Relaxed structures: amorphous Hf59Al30Ta11 oxide

A learned potential made each cell by melting and quenching, and DFT then relaxed it at 0 K.

A cell of the glass, with its volume free (Al10Hf20O65Ta4), relaxed in r2SCAN+rVV10:
99
Lattice="10.5099 0 0 0 10.5099 0 0 0 10.5099" pbc="T T T"
Hf 2.207 7.032 0.095
O 7.301 8.408 0.127
O 7.96 4.163 0.16
Hf 4.703 1.543 0.437
O 8.756 0.111 0.599
Al 2.348 10.105 0.589
O 6.321 0.352 0.734
Hf 8.026 2.062 0.789
O 10.417 6.411 0.791
O 1.235 8.713 0.888
Hf 6.001 4.656 1.023
O 1.132 0.74 1.206
O 9.905 2.904 1.165
O 4.902 7.569 1.369
O 3.776 0.066 1.609
O 6.182 2.749 1.569
Hf 9.406 4.893 1.698
O 2.716 2.967 1.913
O 9.138 8.426 1.854
Ta 0.952 2.263 2.162
O 7.443 5.519 2.235
O 2.232 6.572 2.175
Ta 7.753 9.829 2.211
O 4.669 5.242 2.431
Hf 0.435 7.772 2.562
O 7.807 1.256 2.736
O 0.755 4.268 2.788
O 6.042 9.192 2.828
Hf 2.828 4.662 3.145
Al 4.473 10.196 3.219
Hf 5.19 7.149 3.324
O 9.894 6.312 3.374
O 8.849 3.871 3.5
O 0.744 9.478 3.466
O 5.23 1.174 3.908
O 0.58 1.616 3.9
O 8.434 9.645 3.931
Al 6.759 2.077 3.994
Al 7.577 5.069 3.997
O 3.013 0.282 4.212
O 4.217 8.625 4.324
O 6.709 6.575 4.436
O 3.213 3.18 4.538
O 6.386 3.839 4.51
Hf 10.239 4.772 4.689
O 4.147 6.042 4.805
Ta 1.224 0.04 4.895
O 1.737 5.278 4.913
Al 3.977 1.465 5.248
O 7.363 1.433 5.515
O 8.624 5.549 5.497
O 1.56 8.627 5.703
Hf 8.208 10.065 5.843
Al 7.655 7.09 5.947
O 6.647 8.647 5.889
Al 4.954 8.963 5.931
Hf 2.593 6.917 6.03
Hf 5.356 4.736 6.114
O 0.188 3.46 6.208
O 10.226 10.445 6.161
O 2.206 1.436 6.263
O 4.834 2.689 6.317
Hf 2.201 3.479 6.252
O 9.047 8.135 6.373
O 4.565 0.086 6.471
O 3.426 5.084 6.988
O 6.687 6.036 7.065
O 0.886 6.553 7.091
O 3.899 8.09 7.072
O 7.984 3.294 7.365
Hf 0.219 8.691 7.401
O 7.298 0.151 7.546
Hf 6.426 1.975 7.471
Al 9.725 2.98 7.655
O 1.787 10.016 7.983
O 2.441 2.965 8.243
O 5.647 4.059 8.161
Al 1.622 1.304 8.374
Hf 3.837 9.975 8.371
O 10.473 1.684 8.454
O 9.789 4.465 8.556
Hf 7.718 4.993 8.626
Al 0.226 5.928 8.69
O 5.675 9.046 8.831
O 9.258 9.395 8.82
O 5.094 1.08 8.96
Hf 3.591 4.457 8.979
O 8.924 6.627 9.024
O 0.718 7.671 9.216
O 7.469 1.82 9.421
Hf 7.378 10.235 9.461
O 1.739 5.318 9.55
O 3.972 6.36 9.684
O 2.822 0.806 9.787
O 6.395 5.997 9.975
Ta 5.438 7.658 10.134
O 3.402 8.755 10.064
Hf 9.428 8.106 10.337
O 4.473 3.577 10.507

A cell of the glass, with its volume free (Al10Hf20O65Ta4), relaxed in r2SCAN+rVV10:
99
Lattice="10.5187 0 0 0 10.5187 0 0 0 10.5187" pbc="T T T"
O 1.018 3.935 0.046
O 4.601 4.419 0.262
O 8.672 0.799 0.389
O 1.086 0.856 0.506
O 7.848 3.704 0.533
O 8.235 6.279 0.64
O 3.224 8.853 0.567
O 1.507 6.663 0.825
Hf 10.006 7.104 0.786
Ta 5.098 8.313 0.893
O 6.959 9.045 0.936
Ta 10.164 10.391 1.099
Hf 6.761 0.625 1.169
O 3.88 2.192 1.196
O 4.952 10.316 1.257
Hf 2.941 0.325 1.368
O 3.926 6.743 1.554
O 6.293 5.1 1.849
Al 2.366 7.834 1.834
O 9.286 8.623 1.88
O 9.87 2.801 2.01
Ta 0.835 3.957 1.989
O 1.217 9.222 2.046
O 2.711 4.354 2.116
Hf 8.222 4.726 2.248
O 10.244 5.456 2.154
Hf 4.758 3.804 2.337
O 6.323 2.315 2.367
O 5.633 7.896 2.747
Hf 7.559 8.532 2.911
O 9.996 0.27 2.981
O 7.242 0.023 3.092
O 1.935 1.216 3.051
O 3.283 9.588 3.314
O 8.187 6.553 3.403
Al 4.242 6.867 3.424
O 2.43 7.005 3.471
Hf 9.756 2.049 3.946
O 8.341 3.659 3.927
O 4.361 2.459 3.95
O 0.883 3.414 4.004
O 4.832 5.285 3.954
Hf 1.222 9.903 4.082
Hf 6.292 1.517 4.243
O 0.098 8.201 4.573
Hf 2.584 2.218 4.679
Al 1.568 7.059 5.01
Al 3.909 9.5 4.989
O 8.154 1.43 5.128
O 0.268 5.743 5.148
O 4.638 7.646 5.086
O 7.664 8.425 5.087
O 5.531 10.361 5.079
Hf 9.12 6.934 5.177
O 0.293 0.86 5.294
O 6.228 3.311 5.456
O 2.941 0.499 5.574
O 2.346 8.637 5.606
Al 8.007 3.562 5.73
Hf 5.79 5.807 5.697
Al 0.631 4.191 5.884
O 7.8 5.4 5.944
O 9.752 3.109 5.969
O 2.307 3.656 6.114
O 2.515 6.233 6.341
Hf 6.457 9.211 6.531
Hf 9.353 1.125 6.935
O 4.711 4.696 6.911
Al 5.741 3.144 7.206
O 9.677 7.17 7.209
O 5.795 7.273 7.189
O 4.454 9.509 7.166
O 7.581 2.629 7.323
Hf 3.63 7.641 7.285
Al 2.968 4.777 7.399
O 7.705 10.408 7.367
O 10.214 9.885 7.502
O 4.513 1.924 7.636
O 0.489 4.523 7.743
Hf 3.031 0.477 7.785
O 1.46 1.628 7.82
Al 9.672 5.621 8.228
O 2.125 8.807 8.256
Ta 0.277 8.425 8.387
O 9.765 2.224 8.722
O 3.215 6.214 8.734
Al 0.941 3.024 8.815
O 8.24 4.879 8.843
O 2.795 3.72 8.921
O 5.994 3.775 8.906
Hf 7.928 2.724 9.361
O 10.477 6.646 9.388
O 3.41 0.716 9.712
Hf 4.454 2.492 9.76
O 6.287 1.547 9.951
O 5.672 7.144 10.044
O 10.305 8.978 10.146
Hf 6.605 5.342 10.236
Hf 2.799 5.317 10.486

A cell of the glass, with its volume free (Al11Hf21O66Ta3), relaxed in r2SCAN+rVV10:
101
Lattice="10.6323 0 0 0 10.6323 0 0 0 10.6323" pbc="T T T"
O 3.355 3.459 0.249
Hf 1.381 10.469 0.2
O 3.538 0.721 0.297
O 6.626 5.439 0.515
O 8.803 6.7 0.608
O 8.687 1.894 0.686
O 2.641 8.904 0.715
O 6.281 0.549 0.814
O 2.851 6.067 0.807
Hf 7.536 3.658 0.903
Hf 4.669 4.957 0.968
Hf 4.609 9.841 1.101
O 10.248 10.11 1.191
Hf 6.933 7.408 1.411
O 0.77 4.114 1.464
Hf 8.172 0.12 1.613
Al 2.205 7.457 1.61
Hf 2.178 2.746 1.827
O 5.815 3.276 1.902
O 0.451 7.351 1.852
O 1.652 0.749 1.986
Hf 10.061 5.469 1.951
O 8.422 8.795 1.97
O 5.118 6.54 2.197
Al 10.211 8.815 2.449
O 5.949 9.037 2.467
O 8.444 4.403 2.664
O 3.645 4.281 2.857
O 3.683 1.758 2.984
O 3.76 9.918 3.014
O 7.666 6.728 3.196
O 2.707 7.174 3.256
O 8.424 0.819 3.358
O 1.167 9.369 3.438
Ta 5.063 2.825 3.637
Ta 2.212 0.296 3.801
O 1.357 2.176 3.828
O 0.21 5.598 3.81
Hf 4.219 5.989 3.952
O 9.856 8.177 4.141
Al 7.63 5.26 4.212
O 5.953 4.612 4.278
O 5.915 1.226 4.362
Hf 5.273 9.523 4.406
Al 8.169 7.896 4.452
Hf 1.135 7.43 4.561
O 7.326 9.382 4.617
O 4.775 7.676 5.035
Hf 7.839 0.639 5.281
Al 0.393 2.048 5.304
O 3.665 0.013 5.371
O 4.151 2.95 5.366
O 8.832 4.535 5.37
Al 10.544 4.974 5.401
O 2.73 5.74 5.373
O 1.095 0.421 5.562
O 9.311 2.041 5.616
O 7.674 6.723 5.644
O 0.904 3.634 5.973
O 2.149 8.376 6.009
O 0.259 6.459 6.238
O 6.013 10.244 6.484
Hf 4.932 1.378 6.631
O 6.894 2.088 6.611
Hf 2.908 3.922 6.635
O 9.079 10.312 6.614
Hf 3.794 7.196 6.877
Hf 8.279 3.439 6.955
O 4.418 5.247 6.994
Hf 2.284 10.154 7.035
O 2.903 1.552 7.186
Al 7.486 6.684 7.399
O 7.021 4.886 7.726
O 5.75 7.326 7.666
O 3.9 9.071 7.778
O 4.565 3.026 8
Al 0.352 6.876 7.965
O 9.14 6.199 8.125
O 2.234 6.547 8.086
O 9.654 3.03 8.231
O 7.855 8.347 8.231
O 0.095 8.629 8.243
Al 5.404 4.549 8.33
Ta 9.181 9.773 8.329
Hf 5.902 9.216 8.412
O 2.092 3.658 8.529
O 5.054 0.705 8.747
O 2.042 0.093 8.93
O 7.511 0.009 9.107
Hf 3.182 1.896 9.272
O 10.139 0.444 9.422
O 4.466 5.358 9.589
Hf 2.333 5.287 9.673
O 0.45 6.076 9.68
Al 6.419 1.237 9.79
O 6.627 2.968 9.805
Al 9.333 5.869 9.81
Hf 10.111 2.411 9.996
O 1.343 1.993 10.545
O 5.723 8.61 10.464
O 9.271 4.292 10.6

A cell of the glass, with its volume free (Al10Hf20O65Ta4), relaxed in r2SCAN+rVV10:
99
Lattice="10.6742 0 0 0 10.6742 0 0 0 10.6742" pbc="T T T"
O 7.72 0.745 0.125
O 10.461 1.058 0.176
O 0.576 7.86 0.335
O 5.424 10.297 0.343
Hf 5.676 1.596 0.444
Hf 0.172 5.648 0.41
Hf 6.239 4.598 0.486
O 5.246 6.519 0.529
Al 1.381 0.473 0.584
O 2.499 6.389 0.849
Hf 8.994 2.412 0.902
O 2.479 1.758 0.958
O 4.451 3.719 0.952
O 9.176 9.38 1.142
Hf 7.068 9.572 1.083
O 9.57 4.32 1.242
O 9.186 6.91 1.292
O 7.132 2.976 1.4
O 1.93 4.146 1.468
O 1.306 10.013 1.984
Al 5.619 6.732 2.222
Hf 10.54 8.47 2.209
O 6.918 5.529 2.264
O 5.008 1.717 2.392
O 0.439 6.297 2.528
Hf 3.215 2.769 2.576
O 6.277 8.262 2.619
O 9.265 1.62 2.731
Ta 2.26 5.744 2.699
O 6.873 10.622 2.844
Hf 8.852 5.827 3.026
O 4.125 6.42 3.059
O 3.969 9.82 3.237
Al 2.324 10.365 3.428
O 9.35 7.841 3.716
O 2.323 1.413 3.776
O 2.251 4.24 3.88
Al 5.686 2.122 3.989
O 9.471 4.173 4.024
Ta 5.677 9.653 3.976
O 2.136 6.949 4.333
Ta 9.073 2.377 4.379
O 4.282 3.054 4.38
O 7.036 3.204 4.484
O 1.352 9.527 4.642
O 7.67 6.158 4.737
Al 3.882 6.829 4.858
O 5.554 0.67 5.035
O 0.06 1.785 5.091
Al 6.597 4.826 5.205
O 4.987 5.543 5.293
O 4.605 8.391 5.324
O 8.239 1.019 5.527
Hf 2.518 2.867 5.545
O 7.032 9.244 5.481
Hf 8.564 7.88 5.638
O 10.207 6.537 5.925
Hf 1.133 7.705 5.98
Hf 0.56 0.152 6.116
O 10.138 9.106 6.234
O 2.353 1.065 6.539
O 1.112 3.764 6.618
O 3.184 6.722 6.623
Ta 6.803 0.406 6.682
O 3.776 3.436 6.999
O 6.49 4.662 6.973
Hf 4.517 5.186 7.325
O 2.116 9.266 7.317
O 6.785 2.065 7.436
Hf 4.171 8.461 7.379
O 8.283 7.164 7.532
O 4.872 10.369 7.57
O 9.375 4.495 7.693
O 10.408 1.054 7.78
Al 9.859 6.227 7.755
O 0.823 7.057 7.936
O 5.519 7.142 8.044
O 7.779 10.249 8.032
Hf 0.202 3.13 8.201
Hf 3.185 0.754 8.41
Hf 7.575 3.711 8.382
Al 7.095 7.071 8.843
O 1.895 2.234 8.912
Hf 1.327 8.534 9.201
Hf 9.18 0.356 9.262
O 3.81 5.08 9.323
O 3.305 7.923 9.286
O 10.05 9.232 9.283
O 9.048 2.58 9.398
O 7.155 5.428 9.521
O 9.704 6.416 9.58
O 4.211 1.858 9.675
O 0.949 4.384 9.689
O 6.324 3.105 9.789
O 2.073 10.383 9.787
O 7.505 8.21 10.146
Hf 2.795 3.446 10.26
Al 3.75 6.575 10.303
Al 9.279 7.982 10.449

A cell of the glass, with its volume free (Al10Hf20O65Ta4), relaxed in r2SCAN+rVV10:
99
Lattice="10.6328 0 0 0 10.6328 0 0 0 10.6328" pbc="T T T"
O 1.003 4.637 0.147
O 0.745 7.939 0.12
Hf 3.593 0.937 0.27
O 8.566 2.746 0.385
O 3.142 7.12 0.375
Al 7.236 3.898 0.511
O 5.771 0.175 0.614
Al 5.212 9.134 0.566
O 0.196 1.878 0.785
Al 9.786 8.115 0.817
O 3.563 9.613 0.908
Hf 1.341 6.278 1.219
Hf 4.688 6.041 1.39
O 8.546 0.409 1.546
Hf 1.71 3.153 1.462
O 9.887 6.533 1.629
O 5.79 7.851 1.631
O 6.329 4.863 1.706
O 3.25 2.046 1.854
O 3.024 5.017 1.864
Ta 9.306 2.214 2.163
O 10.258 9.13 2.159
O 6.987 2.489 2.32
O 8.868 4.064 2.721
O 1.899 7.5 2.845
O 0.417 2.541 3.045
O 0.907 5.072 3.1
Al 7.042 4.129 3.18
Hf 8.762 9.906 3.298
O 8.143 7.958 3.412
O 2.024 10.094 3.351
Hf 9.471 6.029 3.54
O 4.626 6.45 3.464
Al 0.791 8.802 3.527
O 6.706 10.086 3.563
Hf 6.056 8.09 3.732
O 8.69 1.336 3.861
Hf 2.716 5.994 3.937
Hf 6.497 1.423 4.042
O 7.514 5.621 4.052
O 4.467 1.432 4.224
O 2.972 4.008 4.432
O 4.428 9.174 4.367
O 10.61 7.394 4.556
O 10.343 9.918 4.553
Hf 1.015 3.43 4.737
O 6.231 3.514 4.681
Ta 3.217 10.561 4.661
O 1.865 1.596 5.111
O 10.282 4.83 5.318
O 6.224 7.346 5.596
Hf 4.017 2.88 5.84
Hf 6.826 5.387 5.933
O 2.102 6.281 5.858
Hf 0.278 0.533 6.044
O 6.621 1.037 6.002
O 10.254 2.46 6.012
O 2.02 9.746 6.057
O 3.77 0.914 6.542
O 4.818 4.76 6.543
Hf 10.603 6.739 6.509
O 8.705 6.031 6.568
O 9.086 10.599 6.846
O 2.437 3.726 6.95
Al 3.286 5.618 7.04
Hf 9.512 3.914 7.2
Al 5.7 7.923 7.187
O 5.003 9.55 7.181
O 7.496 3.826 7.311
Ta 5.641 0.671 7.539
O 4.166 7.112 7.474
O 5.114 2.594 7.671
O 10.224 8.308 7.738
O 0.228 5.265 7.906
O 6.438 6.164 7.875
Hf 2.748 10.224 7.948
O 0.986 0.599 7.957
O 7.352 8.391 7.964
Ta 8.871 9.525 8.3
Hf 5.943 4.203 8.604
O 7.096 0.281 8.735
O 10.472 2.816 8.722
O 2.842 5.539 8.775
Hf 1.56 3.975 8.889
O 4.211 0.553 9.026
O 2.71 8.527 8.962
Al 3.793 7.05 9.248
Hf 7.041 6.997 9.59
O 9.437 0.194 9.665
Al 0.35 1.192 9.672
O 5.343 8.169 9.712
O 7.637 5.082 9.896
O 5.139 5.676 10.019
O 2.391 2.543 10.094
O 6.218 2.81 10.125
O 1.783 0.022 10.214
O 8.491 8.268 10.294
Hf 7.471 1.045 10.57
Al 2.204 8.906 10.619

A cell of the glass, with its volume free (Al10Hf20O65Ta4), relaxed in r2SCAN+rVV10:
99
Lattice="10.5825 0 0 0 10.5825 0 0 0 10.5825" pbc="T T T"
O 3.338 6.133 0.008
Al 10.045 10.304 0.052
O 6.761 9.624 0.213
O 3.883 8.59 0.515
Al 10.566 7.74 0.596
O 9.188 8.765 0.836
O 0.454 3.754 0.978
O 5.807 6.511 1.065
O 2.755 0.254 1.281
Hf 1.569 1.941 1.318
O 7.796 4.819 1.298
Hf 6.946 2.729 1.503
O 1.189 6.86 1.514
O 10.283 0.601 1.551
Hf 4.781 10.415 1.577
Al 7.591 8.854 1.651
Ta 4.05 6.979 1.841
O 3.292 2.779 1.868
O 6.267 1.06 2.206
O 5.874 8.91 2.435
Al 10.15 3.584 2.494
O 3.007 5.42 2.548
O 8.69 2.554 2.564
O 5.824 3.975 2.719
O 7.966 7.402 2.72
Ta 6.985 5.774 2.839
Al 9.325 0.9 2.996
O 8.231 9.971 2.99
O 0.645 2.287 3.128
Hf 3.964 3.835 3.446
O 3.224 7.802 3.373
O 0.088 4.911 3.457
O 5.266 6.484 3.456
O 4.442 0.141 3.621
Hf 1.227 6.677 3.56
O 0.896 8.705 3.811
O 7.902 5.046 4.237
Hf 6.339 9.994 4.156
Hf 9.478 8.779 4.353
O 2.891 2.551 4.55
O 9.93 6.865 4.547
O 9.958 0.435 4.581
O 7.108 1.064 4.841
Al 3.645 1 4.903
Al 9.551 5.113 4.896
O 2.053 0.351 5.231
Hf 0.803 1.977 5.186
Hf 4.163 7.234 5.226
O 4.007 5.051 5.252
O 5.443 3.028 5.416
O 9.817 3.294 5.361
O 1.954 6.355 5.415
Al 1.526 9.292 5.393
O 5.517 8.735 5.452
O 7.971 9.124 5.612
O 6.201 6.516 6.088
O 3.077 8.825 6.055
O 10.561 9.034 6.211
O 4.695 0.614 6.286
Ta 6.51 1.796 6.455
Hf 5.544 4.724 6.596
O 1.69 3.194 6.74
O 9.477 5.263 6.664
Hf 2.455 5.051 6.876
O 8.431 1.673 6.979
Al 9.013 3.432 7.027
O 7.208 3.698 7.013
O 0.298 0.963 7.112
Hf 6.731 8.189 7.146
Hf 9.211 10.328 7.143
O 3.869 6.513 7.301
Al 3.805 9.96 7.348
O 7.117 10.311 7.595
O 4.15 3.99 7.913
O 8.621 7.98 7.931
O 5.131 9.023 8.189
Hf 9.664 6.327 8.294
O 5.876 1.772 8.353
Hf 1.01 2.254 8.441
O 3.084 0.822 8.488
O 10.031 3.336 8.484
O 1.366 5.604 8.48
O 2.748 8.799 8.532
O 5.984 6.699 8.834
O 8.225 5.311 9.052
Hf 4.099 7.425 9.093
O 8.985 10.508 9.221
Hf 4.28 2.546 9.387
Ta 6.926 0.409 9.485
O 2.337 3.224 9.883
Hf 2.432 10.075 10.01
O 0.904 0.943 10.053
Hf 6.68 5.346 10.18
O 10.344 6.317 10.22
O 0.752 9.049 10.309
O 4.976 0.817 10.373
O 7.684 1.806 10.431
O 5.669 3.637 10.452
Hf 1.476 5.211 10.528
